Relaxed structures: Cu(111) on TaN(001) (rock salt structure)

The metal film is strained to fit the substrate, and the learned potential PET-MAD placed it. DFT then relaxed the substrate's upper half and the film's two nearest planes, with the rest of the film rigid.

The substrate's slab alone (32 N and 32 Ta atoms), relaxed in r2SCAN+rVV10:
64
Lattice="3.1021 3.1021 0 -12.4084 12.4084 0 0 0 26.6527" pbc="T T F"
N -1.56 1.561 5.5
N 1.542 1.561 5.5
N -4.662 4.663 5.5
N -1.56 4.663 5.5
N -7.764 7.765 5.5
N -4.662 7.765 5.5
N -10.866 10.867 5.5
N -7.764 10.867 5.5
Ta -0.009 0.008 5.83
Ta -3.111 3.111 5.83
Ta -0.009 3.111 5.83
Ta -6.213 6.213 5.83
Ta -3.111 6.213 5.83
Ta -9.315 9.315 5.83
Ta -6.213 9.315 5.83
Ta -9.315 12.417 5.83
N 0 0 7.877
Ta -1.551 1.551 7.877
Ta 1.551 1.551 7.877
N -3.102 3.102 7.877
N 0 3.102 7.877
Ta -4.653 4.653 7.877
Ta -1.551 4.653 7.877
N -6.204 6.204 7.877
N -3.102 6.204 7.877
Ta -7.755 7.755 7.877
Ta -4.653 7.755 7.877
N -9.306 9.306 7.877
N -6.204 9.306 7.877
Ta -10.857 10.857 7.877
Ta -7.755 10.857 7.877
N -9.306 12.408 7.877
N -1.374 1.502 10.046
N 1.387 1.624 10.046
N -1.755 4.676 10.044
N -1.54 7.557 10.045
N -4.7 7.941 10.046
N -4.593 10.699 10.046
N -10.644 10.852 10.047
N -7.759 11.08 10.048
Ta -0.039 3.258 10.137
Ta -6.053 6.177 10.14
Ta -9.119 9.31 10.143
Ta -6.345 9.357 10.144
Ta -9.313 12.597 10.144
Ta -9.256 15.374 10.143
Ta 0.013 6.033 10.156
Ta -3.283 6.221 10.151
Ta -1.56 4.612 12.117
Ta 1.508 4.652 12.117
Ta -4.661 7.714 12.117
Ta -7.752 7.793 12.118
Ta -1.588 7.751 12.118
Ta -10.857 10.9 12.118
Ta -7.721 10.852 12.118
Ta -10.818 13.962 12.116
N 0.002 0.034 12.443
N -0.007 3.071 12.438
N -3.119 6.162 12.449
N -9.299 9.343 12.439
N -6.173 9.309 12.443
N -3.135 9.297 12.439
N -9.262 12.422 12.442
N -0.047 6.187 12.454

The substrate's slab alone (32 N and 32 Ta atoms), relaxed in r2SCAN+rVV10:
64
Lattice="3.1021 3.1021 0 -12.4084 12.4084 0 0 0 26.6527" pbc="T T F"
N -1.56 1.561 5.5
N 1.542 1.561 5.5
N -4.662 4.663 5.5
N -1.56 4.663 5.5
N -7.764 7.765 5.5
N -4.662 7.765 5.5
N -10.866 10.867 5.5
N -7.764 10.867 5.5
Ta -0.009 0.008 5.83
Ta -3.111 3.111 5.83
Ta -0.009 3.111 5.83
Ta -6.213 6.213 5.83
Ta -3.111 6.213 5.83
Ta -9.315 9.315 5.83
Ta -6.213 9.315 5.83
Ta -9.315 12.417 5.83
N 0 0 7.877
Ta -1.551 1.551 7.877
Ta 1.551 1.551 7.877
N -3.102 3.102 7.877
N 0 3.102 7.877
Ta -4.653 4.653 7.877
Ta -1.551 4.653 7.877
N -6.204 6.204 7.877
N -3.102 6.204 7.877
Ta -7.755 7.755 7.877
Ta -4.653 7.755 7.877
N -9.306 9.306 7.877
N -6.204 9.306 7.877
Ta -10.857 10.857 7.877
Ta -7.755 10.857 7.877
N -9.306 12.408 7.877
N 1.549 1.551 10.056
N -1.553 4.653 10.056
N 1.549 4.653 10.056
N -4.655 7.755 10.056
N -1.553 7.755 10.056
N -7.757 10.857 10.056
N -4.655 10.857 10.056
N -7.757 13.959 10.056
Ta -0.003 3.102 10.206
Ta 3.099 3.102 10.206
Ta -3.105 6.204 10.206
Ta -0.003 6.204 10.206
Ta -6.207 9.306 10.206
Ta -3.105 9.306 10.206
Ta -9.309 12.409 10.206
Ta -6.207 12.409 10.206
Ta -1.552 1.552 12.162
Ta 1.55 1.552 12.162
Ta -4.654 4.655 12.162
Ta -1.552 4.655 12.162
Ta -7.756 7.757 12.162
Ta -4.654 7.757 12.162
Ta -10.859 10.859 12.162
Ta -7.756 10.859 12.162
N 0.001 0.002 12.513
N -3.101 3.104 12.513
N 0.001 3.104 12.513
N -6.203 6.206 12.513
N -3.101 6.206 12.513
N -9.306 9.308 12.513
N -6.204 9.308 12.513
N -9.306 12.41 12.513

The strained film alone (56 Cu atoms), relaxed in r2SCAN+rVV10:
56
Lattice="3.1021 3.1021 0 -12.4084 12.4084 0 0 0 26.6527" pbc="T T F"
Cu -0.396 1.228 14.686
Cu -2.169 3.001 14.686
Cu 0.268 3.666 14.686
Cu -3.942 4.774 14.686
Cu -1.504 5.438 14.686
Cu -5.714 6.546 14.686
Cu -3.277 7.211 14.686
Cu -7.487 8.319 14.686
Cu -5.05 8.984 14.686
Cu -9.26 10.091 14.686
Cu -6.822 10.756 14.686
Cu -11.032 11.864 14.686
Cu -8.595 12.529 14.686
Cu -10.367 14.302 14.686
Cu 0.635 2.261 16.732
Cu -1.137 4.033 16.732
Cu 1.3 4.698 16.732
Cu -2.91 5.806 16.732
Cu -0.473 6.471 16.732
Cu -4.683 7.579 16.732
Cu -2.245 8.243 16.732
Cu -6.455 9.351 16.732
Cu -4.018 10.016 16.732
Cu -8.228 11.124 16.732
Cu -5.791 11.789 16.732
Cu -10 12.896 16.732
Cu -7.563 13.561 16.732
Cu -9.336 15.334 16.732
Cu -0.77 2.629 18.785
Cu 1.668 3.294 18.785
Cu -2.543 4.402 18.785
Cu -0.105 5.067 18.785
Cu -4.315 6.175 18.785
Cu -1.878 6.839 18.785
Cu -6.088 7.947 18.785
Cu -3.65 8.612 18.785
Cu -7.86 9.72 18.785
Cu -5.423 10.385 18.785
Cu -9.633 11.492 18.785
Cu -7.196 12.157 18.785
Cu -11.406 13.265 18.785
Cu -8.968 13.93 18.785
Cu -0.401 1.226 20.84
Cu -2.173 2.999 20.84
Cu 0.264 3.663 20.84
Cu -3.946 4.771 20.84
Cu -1.508 5.436 20.84
Cu -5.719 6.544 20.84
Cu -3.281 7.209 20.84
Cu -7.491 8.317 20.84
Cu -5.054 8.981 20.84
Cu -9.264 10.089 20.84
Cu -6.826 10.754 20.84
Cu -11.036 11.862 20.84
Cu -8.599 12.527 20.84
Cu -10.372 14.299 20.84
